Relaxed structures from a DFT study of Nb on Hf's site next to interstitial H in HfO2 (P21/c)

They can include metastable forms, forms that only their symmetry keeps from distorting, and reference structures, such as a clean host or a free molecule. Many lattices were held, and may come from another functional. Learned potentials proposed many of the starting structures, and made any amorphous part.

A supercell with the defect (1 H, 31 Hf, 1 Nb and 64 O atoms), relaxed in r2SCAN:
97
Lattice="1.7293 0 -10.4475 9.3624 0 5.2101 -5.1136 -10.3633 0.0068" pbc="T T T"
O -1.318 -8.646 -9.633
Hf 0.412 -2.391 -9.365
Hf -2.496 -10.152 -8.918
O 4.345 -0.86 -8.651
O -0.799 -6.08 -8.573
O 1.044 -9.024 -7.943
O 1.045 -3.857 -7.947
O 1.534 -6.511 -7.713
O 1.558 -1.344 -7.726
O -1.755 -9.5 -7.012
O 3.362 -4.321 -7.034
Hf 5.086 -5.401 -6.759
Hf 5.089 -0.213 -6.751
Hf -0.042 -5.414 -6.707
Hf 2.165 -7.986 -6.295
Hf 2.191 -2.815 -6.315
Hf 7.304 -2.817 -6.333
O -1.208 -6.925 -5.967
O 3.901 -6.906 -6.042
O 3.916 -1.728 -6.043
O 0.596 -9.102 -5.316
O 5.729 -9.107 -5.34
O 0.618 -3.924 -5.33
O 5.734 -3.925 -5.349
O 1.091 -6.453 -5.078
O 6.205 -6.435 -5.116
O 1.113 -1.256 -5.111
O 6.234 -1.26 -5.133
O -2.146 -8.626 -4.38
O 2.94 -8.644 -4.424
O 2.934 -3.451 -4.418
O 8.052 -3.478 -4.434
Hf 4.658 -2.374 -4.151
Hf 4.65 -7.552 -4.145
Hf -0.466 -2.367 -4.136
Nb -0.529 -7.56 -4.047
Hf -3.373 -10.164 -3.673
Hf 1.779 -10.158 -3.72
Hf 1.751 -4.964 -3.703
Hf 6.871 -4.968 -3.701
O -1.524 -5.857 -3.596
O 3.489 -6.036 -3.433
O 3.483 -0.851 -3.436
O 8.615 -0.882 -3.433
O 0.265 -9.067 -2.757
O 5.302 -9.03 -2.729
O 5.304 -3.851 -2.737
O 0.196 -3.828 -2.722
H -1.277 -7.655 -2.517
O 0.726 -6.509 -2.515
O 5.793 -6.525 -2.504
O 0.679 -1.321 -2.503
O 5.792 -1.341 -2.52
O -2.628 -9.504 -1.783
O 2.523 -9.508 -1.802
O 2.499 -4.321 -1.802
O 7.602 -4.321 -1.79
Hf -0.902 -5.432 -1.561
Hf 4.222 -5.398 -1.538
Hf 4.223 -0.216 -1.537
Hf 9.352 -0.222 -1.539
Hf 1.334 -8 -1.1
Hf 6.438 -7.985 -1.101
Hf 1.317 -2.815 -1.092
Hf 6.437 -2.793 -1.103
O 3.059 -6.916 -0.82
O 3.048 -1.729 -0.826
O 8.173 -1.73 -0.833
O -2.165 -6.796 -0.714
O -0.257 -9.092 -0.131
O 4.906 -9.107 -0.103
O -0.252 -3.957 -0.131
O 4.863 -3.923 -0.125
O 0.235 -6.457 0.098
O 5.369 -6.437 0.104
O 0.243 -1.262 0.107
O 5.35 -1.238 0.092
O 2.067 -8.635 0.801
O 2.053 -3.452 0.807
O 7.136 -3.376 0.811
Hf 3.794 -7.551 1.081
Hf -1.335 -7.542 1.098
Hf 3.783 -2.366 1.075
Hf 0.886 -10.137 1.522
Hf 0.882 -4.972 1.518
Hf 6.002 -4.935 1.487
O 2.615 -6.047 1.792
O 7.736 -0.839 1.784
O 4.428 -9.019 2.498
O 4.427 -3.84 2.486
O 4.945 -6.509 2.705
O 4.929 -1.334 2.707
O 1.617 -9.499 3.425
O 6.753 -4.316 3.378
Hf 8.458 -0.211 3.688
Hf 5.564 -7.985 4.141
O 7.298 -1.735 4.395

A supercell with the defect (1 H, 31 Hf, 1 Nb and 64 O atoms), relaxed in HSE06:
97
Lattice="1.7293 0 -10.4475 9.3624 0 5.2101 -5.1136 -10.3633 0.0068" pbc="T T T"
O -1.307 -8.659 -9.651
Hf 0.407 -2.387 -9.364
Hf -2.491 -10.149 -8.917
O -0.807 -6.093 -8.563
O 4.335 -0.875 -8.634
O 1.055 -9.024 -7.953
O 1.057 -3.856 -7.955
O 1.523 -6.508 -7.704
O 1.547 -1.339 -7.718
O 3.374 -4.302 -7.052
O -1.744 -9.482 -7.029
Hf 5.082 -5.401 -6.759
Hf 5.085 -0.213 -6.751
Hf -0.046 -5.416 -6.707
Hf 2.17 -7.985 -6.295
Hf 2.195 -2.815 -6.314
Hf 7.307 -2.815 -6.331
O 3.89 -6.886 -6.022
O 3.904 -1.71 -6.024
O -1.22 -6.906 -5.946
O 5.745 -3.923 -5.356
O 0.608 -9.099 -5.325
O 5.741 -9.105 -5.347
O 0.629 -3.924 -5.339
O 1.079 -6.455 -5.067
O 6.198 -6.437 -5.109
O 1.101 -1.258 -5.103
O 6.221 -1.26 -5.123
O 2.952 -8.662 -4.443
O -2.132 -8.64 -4.393
O 2.944 -3.469 -4.436
O 8.061 -3.49 -4.449
Hf 4.653 -2.374 -4.15
Hf 4.647 -7.551 -4.144
Hf -0.47 -2.366 -4.136
Nb -0.532 -7.562 -4.049
Hf -3.368 -10.163 -3.673
Hf 1.782 -10.155 -3.72
Hf 1.753 -4.966 -3.702
Hf 6.876 -4.966 -3.702
O -1.54 -5.879 -3.568
O 3.477 -6.055 -3.414
O 3.472 -0.869 -3.418
O 8.603 -0.896 -3.415
O 0.272 -9.065 -2.768
O 5.313 -9.03 -2.736
O 5.314 -3.853 -2.745
O 0.207 -3.829 -2.73
H -1.279 -7.685 -2.537
O 0.706 -6.509 -2.509
O 5.783 -6.522 -2.495
O 0.668 -1.319 -2.497
O 5.781 -1.339 -2.51
O -2.623 -9.498 -1.797
O 2.533 -9.488 -1.821
O 2.509 -4.305 -1.82
O 7.614 -4.306 -1.809
Hf -0.905 -5.425 -1.558
Hf 4.217 -5.399 -1.537
Hf 4.219 -0.218 -1.536
Hf 9.347 -0.221 -1.539
Hf 1.337 -8 -1.101
Hf 6.444 -7.984 -1.099
Hf 1.322 -2.815 -1.093
Hf 6.442 -2.794 -1.102
O 3.046 -6.898 -0.801
O 3.039 -1.714 -0.808
O 8.161 -1.711 -0.814
O -2.157 -6.801 -0.722
O -0.244 -9.093 -0.14
O 4.919 -9.106 -0.11
O -0.24 -3.95 -0.138
O 4.875 -3.922 -0.133
O 0.225 -6.454 0.108
O 5.355 -6.438 0.112
O 0.233 -1.262 0.115
O 5.339 -1.24 0.102
O 2.078 -8.653 0.781
O 2.065 -3.468 0.788
O 7.15 -3.395 0.793
Hf -1.338 -7.542 1.095
Hf 3.788 -7.549 1.081
Hf 3.78 -2.365 1.077
Hf 0.891 -10.136 1.522
Hf 0.886 -4.969 1.519
Hf 6.006 -4.935 1.488
O 2.604 -6.064 1.811
O 7.724 -0.858 1.803
O 4.438 -9.021 2.489
O 4.439 -3.84 2.479
O 4.931 -6.508 2.713
O 4.918 -1.33 2.716
O 1.629 -9.48 3.407
O 6.761 -4.301 3.368
Hf 8.454 -0.211 3.688
Hf 5.568 -7.987 4.138
O 7.286 -1.716 4.414

A supercell with the defect (1 H, 31 Hf, 1 Nb and 64 O atoms), relaxed in PBEsol:
97
Lattice="1.7293 0 -10.4475 9.3624 0 5.2101 -5.1136 -10.3633 0.0068" pbc="T T T"
O -1.318 -8.65 -9.632
Hf 0.414 -2.388 -9.367
Hf -2.501 -10.149 -8.915
O -0.804 -6.083 -8.568
O 4.341 -0.861 -8.646
O 1.043 -9.024 -7.941
O 1.045 -3.858 -7.948
O 1.533 -6.513 -7.716
O 1.556 -1.345 -7.729
O -1.754 -9.501 -7.008
O 3.362 -4.321 -7.04
Hf 5.085 -5.406 -6.76
Hf -0.04 -5.419 -6.708
Hf 5.092 -0.217 -6.75
Hf 2.162 -7.991 -6.297
Hf 2.19 -2.819 -6.317
Hf 7.303 -2.825 -6.336
O -1.206 -6.926 -5.96
O 3.897 -6.907 -6.041
O 3.915 -1.728 -6.043
O 0.594 -9.098 -5.311
O 5.727 -9.11 -5.336
O 0.621 -3.925 -5.33
O 5.734 -3.926 -5.349
O 1.088 -6.455 -5.078
O 6.2 -6.435 -5.117
O 1.113 -1.254 -5.113
O 6.234 -1.258 -5.136
O -2.138 -8.613 -4.363
O 2.942 -8.644 -4.425
O 8.054 -3.479 -4.438
O 2.94 -3.448 -4.422
Hf 4.662 -2.369 -4.152
Hf 4.651 -7.548 -4.142
Hf -0.463 -2.362 -4.136
Nb -0.516 -7.548 -4.046
Hf -3.373 -10.156 -3.672
Hf 1.777 -10.152 -3.721
Hf 1.752 -4.956 -3.706
Hf 6.868 -4.964 -3.703
O -1.524 -5.857 -3.603
O 3.493 -6.031 -3.435
O 8.613 -0.882 -3.432
O 3.481 -0.849 -3.435
O 0.26 -9.062 -2.756
O 5.302 -9.028 -2.725
O 0.196 -3.83 -2.724
O 5.306 -3.849 -2.736
H -1.247 -7.622 -2.471
O 0.747 -6.505 -2.527
O 5.794 -6.527 -2.503
O 0.679 -1.322 -2.506
O 5.791 -1.339 -2.521
O -2.622 -9.495 -1.786
O 2.523 -9.509 -1.805
O 2.505 -4.317 -1.807
O 7.606 -4.32 -1.794
Hf -0.905 -5.457 -1.573
Hf 4.224 -5.403 -1.537
Hf 4.224 -0.221 -1.536
Hf 9.354 -0.227 -1.539
Hf 1.329 -8.004 -1.102
Hf 6.439 -7.988 -1.096
Hf 1.311 -2.824 -1.094
Hf 6.435 -2.797 -1.104
O 3.057 -6.916 -0.819
O 3.041 -1.726 -0.823
O 8.171 -1.73 -0.832
O -2.183 -6.791 -0.703
O -0.258 -9.095 -0.127
O 4.912 -9.108 -0.098
O -0.252 -3.966 -0.135
O 4.863 -3.923 -0.125
O 0.229 -6.463 0.091
O 5.368 -6.436 0.103
O 0.241 -1.263 0.105
O 5.349 -1.239 0.091
O 2.069 -8.638 0.797
O 2.054 -3.454 0.803
O 7.14 -3.377 0.807
Hf -1.337 -7.539 1.099
Hf 3.795 -7.546 1.081
Hf 3.783 -2.361 1.075
Hf 0.883 -10.133 1.52
Hf 0.876 -4.969 1.512
Hf 5.998 -4.93 1.485
O 2.61 -6.049 1.791
O 7.733 -0.841 1.786
O 4.427 -9.02 2.5
O 4.427 -3.84 2.485
O 4.94 -6.51 2.703
O 4.927 -1.335 2.705
O 1.618 -9.5 3.424
O 6.756 -4.32 3.373
Hf 8.459 -0.218 3.688
Hf 5.555 -7.991 4.143
O 7.296 -1.738 4.394

A supercell with the defect (1 H, 31 Hf, 1 Nb and 64 O atoms), relaxed in RPBE:
97
Lattice="1.7293 0 -10.4475 9.3624 0 5.2101 -5.1136 -10.3633 0.0068" pbc="T T T"
O -1.341 -8.621 -9.596
Hf 0.416 -2.396 -9.369
Hf -2.502 -10.155 -8.915
O 4.366 -0.829 -8.681
O -0.786 -6.053 -8.589
O 1.028 -9.022 -7.93
O 1.028 -3.858 -7.938
O 1.55 -6.517 -7.724
O 1.571 -1.352 -7.737
O -1.78 -9.54 -6.975
O 3.338 -4.357 -7.002
Hf 5.087 -5.402 -6.762
Hf 5.094 -0.213 -6.75
Hf -0.041 -5.414 -6.705
Hf 2.159 -7.987 -6.293
Hf 2.188 -2.815 -6.316
Hf 7.303 -2.822 -6.338
O 3.923 -6.945 -6.08
O 3.94 -1.764 -6.078
O -1.181 -6.964 -5.998
O 0.575 -9.102 -5.299
O 5.713 -9.113 -5.329
O 0.607 -3.926 -5.32
O 5.72 -3.929 -5.342
O 1.105 -6.451 -5.088
O 6.212 -6.43 -5.124
O 1.128 -1.251 -5.121
O 6.252 -1.255 -5.145
O 2.916 -8.609 -4.387
O 8.033 -3.451 -4.407
O 2.915 -3.412 -4.385
O -2.161 -8.587 -4.342
Hf 4.664 -2.373 -4.154
Hf 4.652 -7.553 -4.144
Hf -0.462 -2.368 -4.137
Nb -0.517 -7.55 -4.045
Hf -3.374 -10.16 -3.673
Hf 1.775 -10.158 -3.719
O -1.492 -5.825 -3.651
Hf 1.752 -4.959 -3.705
Hf 6.865 -4.968 -3.699
O 3.516 -5.997 -3.472
O 3.505 -0.814 -3.47
O 8.638 -0.849 -3.469
O 0.247 -9.058 -2.747
O 5.286 -9.027 -2.718
O 0.182 -3.827 -2.714
O 5.29 -3.845 -2.728
H -1.258 -7.591 -2.485
O 0.759 -6.514 -2.533
O 5.808 -6.531 -2.513
O 0.695 -1.326 -2.513
O 5.807 -1.342 -2.531
O -2.639 -9.518 -1.755
O 2.497 -9.549 -1.765
O 2.48 -4.354 -1.77
O 7.577 -4.355 -1.753
Hf -0.9 -5.455 -1.577
Hf 4.226 -5.4 -1.539
Hf 4.225 -0.213 -1.539
Hf 9.356 -0.224 -1.54
Hf 1.33 -8.002 -1.098
Hf 6.438 -7.987 -1.099
Hf 1.31 -2.82 -1.092
Hf 6.433 -2.791 -1.102
O 3.084 -6.954 -0.856
O 3.065 -1.758 -0.859
O 8.197 -1.769 -0.867
O -2.175 -6.798 -0.708
O -0.276 -9.094 -0.119
O 4.894 -9.111 -0.091
O -0.268 -3.972 -0.126
O 4.848 -3.928 -0.117
O 0.247 -6.46 0.082
O 5.385 -6.435 0.094
O 0.256 -1.26 0.096
O 5.363 -1.232 0.081
O 2.044 -8.601 0.835
O 2.029 -3.419 0.84
O 7.111 -3.338 0.846
Hf 3.798 -7.552 1.08
Hf -1.335 -7.541 1.102
Hf 3.785 -2.366 1.073
Hf 0.881 -10.137 1.523
Hf 0.875 -4.975 1.514
Hf 6.001 -4.936 1.484
O 7.759 -0.802 1.748
O 2.636 -6.013 1.754
O 4.413 -9.016 2.509
O 4.413 -3.84 2.492
O 4.961 -6.513 2.694
O 4.943 -1.341 2.695
O 6.741 -4.348 3.395
O 1.592 -9.538 3.462
Hf 8.46 -0.213 3.686
Hf 5.554 -7.985 4.148
O 7.322 -1.774 4.357
